Relaxed structures: Pnma ZrPtGe(001) on R-3m KLuS2(0001)

1 cell of ZrPtGe(001) on 2 of KLuS2(0001), with [010] along [11-20]; the film is strained by +1.9% and −1.2% in the plane and +0.0% along its normal. The learned potential PET-MAD placed the film on the substrate, for up to three pairs of terminations. DFT then relaxed up to 6 Å on each side of the interface, with the rest of the substrate held and the rest of the film rigid, and the same atoms of each slab alone.

The interface (6 Ge, 6 K, 6 Lu, 6 Pt, 12 S and 6 Zr atoms), relaxed in r2SCAN+rVV10:
42
Lattice="-1.9641 3.4019 0 -5.8923 -3.4019 0 0 0 48" pbc="T T F"
K -3.948 -0.014 7.102
S -5.898 -1.136 8.991
S -1.962 -1.132 8.972
Lu -1.952 1.14 10.429
Lu -3.949 -2.278 10.453
S -3.921 0.005 11.905
S -0.009 -0.005 11.909
K -5.892 -1.134 14.035
K -1.964 -1.134 14.035
S -3.928 -2.268 16.21
S -1.964 1.134 16.21
Lu -3.928 0 17.661
Lu 0 0 17.661
S -5.892 -1.134 19.112
S -1.964 -1.134 19.112
K -3.928 -2.268 21.287
K -1.964 1.134 21.287
S -7.828 0.014 23.446
S -3.917 0.004 23.452
Lu -5.885 -1.133 24.93
Lu -3.89 2.287 24.905
S -5.872 1.142 26.345
S -1.936 1.147 26.322
K -3.849 0.038 28.305
Pt -5.889 1.119 30.886
Ge -3.61 2.434 30.929
Zr -0.978 1.685 31.518
Zr -3.862 0.02 32.505
Ge -6.626 0.691 33.138
Pt -2.998 2.786 33.442
Pt -6.226 -1.346 34.456
Ge -2.601 0.747 34.904
Zr -5.243 1.489 35.367
Zr -2.297 3.191 36.417
Ge -5.549 -0.957 36.879
Pt -3.284 0.352 37.312
Pt -5.938 1.087 38.309
Ge -3.681 2.392 38.651
Zr -6.787 -1.669 39.332
Zr -3.954 -0.028 40.241
Ge -6.544 0.743 40.891
Pt -2.91 2.826 40.89

The slab of R-3m KLuS2(0001) alone (6 K, 6 Lu and 12 S atoms), relaxed in r2SCAN+rVV10:
24
Lattice="-1.9641 3.4019 0 -5.8923 -3.4019 0 0 0 34.56" pbc="T T F"
K -3.948 -0.014 6.72
S -5.898 -1.136 8.609
S -1.962 -1.132 8.591
Lu -1.952 1.14 10.047
Lu -3.949 -2.278 10.071
S -3.921 0.005 11.523
S -0.009 -0.005 11.527
K -5.892 -1.134 13.653
K -1.964 -1.134 13.653
S -3.928 -2.268 15.828
S -1.964 1.134 15.828
Lu -3.928 0 17.279
Lu 0 0 17.279
S -5.892 -1.134 18.73
S -1.964 -1.134 18.73
K -3.928 -2.268 20.905
K -1.964 1.134 20.905
S -7.846 0.005 23.076
S -3.937 -0.006 23.084
Lu -5.912 -1.147 24.537
Lu -3.908 2.278 24.517
S -5.897 1.129 25.982
S -1.958 1.136 25.97
K -3.914 0.006 27.822

The strained slab of Pnma ZrPtGe(001) alone (6 Ge, 6 Pt and 6 Zr atoms), relaxed in r2SCAN+rVV10:
18
Lattice="-1.9641 3.4019 0 -5.8923 -3.4019 0 0 0 23.04" pbc="T T F"
Pt -5.853 1.133 6.514
Ge -3.592 2.439 6.546
Zr -6.862 -1.717 7.168
Zr -3.83 0.033 8.137
Ge -6.594 0.706 8.76
Pt -2.967 2.799 9.074
Pt -6.194 -1.332 10.084
Ge -2.571 0.76 10.536
Zr -5.215 1.501 10.992
Zr -2.268 3.203 12.047
Ge -5.52 -0.944 12.509
Pt -3.255 0.365 12.942
Pt -5.909 1.1 13.939
Ge -3.652 2.404 14.281
Zr -6.758 -1.656 14.962
Zr -3.925 -0.016 15.871
Ge -6.515 0.755 16.521
Pt -2.881 2.839 16.52

The interface (6 Ge, 6 K, 6 Lu, 6 Pt, 12 S and 6 Zr atoms), relaxed in r2SCAN+rVV10:
42
Lattice="-1.9641 3.4019 0 -5.8923 -3.4019 0 0 0 48" pbc="T T F"
K -3.948 -0.014 7.123
S -5.898 -1.136 9.012
S -1.962 -1.132 8.993
Lu -1.952 1.14 10.45
Lu -3.949 -2.278 10.474
S -3.921 0.005 11.926
S -0.009 -0.005 11.93
K -5.892 -1.134 14.056
K -1.964 -1.134 14.056
S -3.928 -2.268 16.231
S -1.964 1.134 16.231
Lu -3.928 0 17.682
Lu 0 0 17.682
S -5.892 -1.134 19.133
S -1.964 -1.134 19.133
K -3.928 -2.268 21.308
K -1.964 1.134 21.308
S -5.893 -3.393 23.474
S -3.916 0.017 23.496
Lu -5.908 -1.133 24.941
Lu -1.942 -1.11 24.957
S -3.941 -2.265 26.334
S -1.945 1.161 26.418
K -3.992 -0.024 28.276
Pt -1.395 1.647 30.141
Ge -5.255 -2.848 30.782
Pt -1.971 -0.966 31.003
Zr -4.722 -0.266 31.713
Zr -1.873 1.375 32.704
Ge -2.612 -1.314 33.329
Pt -4.943 -2.664 33.459
Pt -4.191 0.043 34.655
Ge -6.409 -1.242 35.057
Zr -1.208 -0.507 35.537
Zr -4.202 -2.234 36.635
Ge -3.492 0.442 37.021
Pt -1.153 1.795 37.515
Pt -1.88 -0.896 38.354
Ge -5.449 -2.954 39.145
Zr -4.731 -0.271 39.416
Zr -2.01 1.303 40.224
Ge -2.568 -1.29 40.867

The strained slab of Pnma ZrPtGe(001) alone (6 Ge, 6 Pt and 6 Zr atoms), relaxed in r2SCAN+rVV10:
18
Lattice="-1.9641 3.4019 0 -5.8923 -3.4019 0 0 0 24" pbc="T T F"
Pt -1.39 1.677 6.678
Ge -5.247 -2.818 7.297
Pt -1.968 -0.923 7.454
Zr -4.678 -0.221 8.088
Zr -1.876 1.396 9.204
Ge -2.615 -1.3 9.771
Pt -4.926 -2.632 9.928
Pt -4.173 0.069 11.102
Ge -6.389 -1.21 11.517
Zr -1.194 -0.479 11.988
Zr -4.187 -2.206 13.085
Ge -3.477 0.469 13.472
Pt -1.138 1.823 13.966
Pt -1.865 -0.868 14.804
Ge -5.435 -2.926 15.596
Zr -4.716 -0.243 15.867
Zr -1.995 1.331 16.674
Ge -2.553 -1.262 17.317

The interface (6 Ge, 6 K, 6 Lu, 6 Pt, 12 S and 6 Zr atoms), relaxed in r2SCAN+rVV10:
42
Lattice="-1.9641 3.4019 0 -5.8923 -3.4019 0 0 0 48" pbc="T T F"
K -3.948 -0.014 7.025
S -5.898 -1.136 8.914
S -1.962 -1.132 8.896
Lu -3.949 -2.278 10.376
Lu -1.952 1.14 10.352
S -3.921 0.005 11.828
S -0.009 -0.005 11.832
K -5.892 -1.134 13.958
K -1.964 -1.134 13.958
S -3.928 -2.268 16.133
S -1.964 1.134 16.133
Lu -3.928 0 17.584
Lu 0 0 17.584
S -5.892 -1.134 19.035
S -1.964 -1.134 19.035
K -3.928 -2.268 21.21
K -1.964 1.134 21.21
S -3.918 0.005 23.411
S -1.966 3.4 23.392
Lu -5.91 -1.145 24.855
Lu -3.908 2.279 24.867
S -5.904 1.126 26.254
S -1.946 1.143 26.346
K -3.99 -0.038 28.172
Ge -6.548 0.746 30.343
Zr -1.23 1.549 30.821
Zr -4.4 -0.282 31.795
Ge -3.645 2.422 31.984
Pt -7.272 0.328 32.783
Pt -2.112 1.039 33.627
Ge -5.668 -1.014 34.126
Zr -4.934 1.678 34.48
Zr -2.078 3.327 35.597
Ge -2.771 0.659 36.08
Pt -4.995 -0.628 36.477
Pt -4.222 2.09 37.658
Ge -6.504 0.769 37.809
Zr -1.362 1.474 38.374
Zr -4.448 -0.308 39.53
Pt -5.222 -3.014 40.108
Ge -3.883 2.286 40.276
Pt -1.86 1.187 40.913

The strained slab of Pnma ZrPtGe(001) alone (6 Ge, 6 Pt and 6 Zr atoms), relaxed in r2SCAN+rVV10:
18
Lattice="-1.9641 3.4019 0 -5.8923 -3.4019 0 0 0 24" pbc="T T F"
Ge -6.544 0.75 6.721
Zr -1.224 1.553 7.3
Zr -4.389 -0.274 8.145
Ge -3.654 2.418 8.409
Pt -7.262 0.335 9.186
Pt -2.093 1.051 10.041
Ge -5.639 -0.996 10.516
Zr -4.923 1.685 10.883
Zr -2.058 3.339 11.999
Ge -2.755 0.669 12.483
Pt -4.979 -0.618 12.881
Pt -4.206 2.1 14.062
Ge -6.489 0.779 14.212
Zr -1.346 1.484 14.777
Zr -4.433 -0.298 15.934
Pt -5.207 -3.004 16.511
Ge -3.867 2.296 16.68
Pt -1.845 1.197 17.316
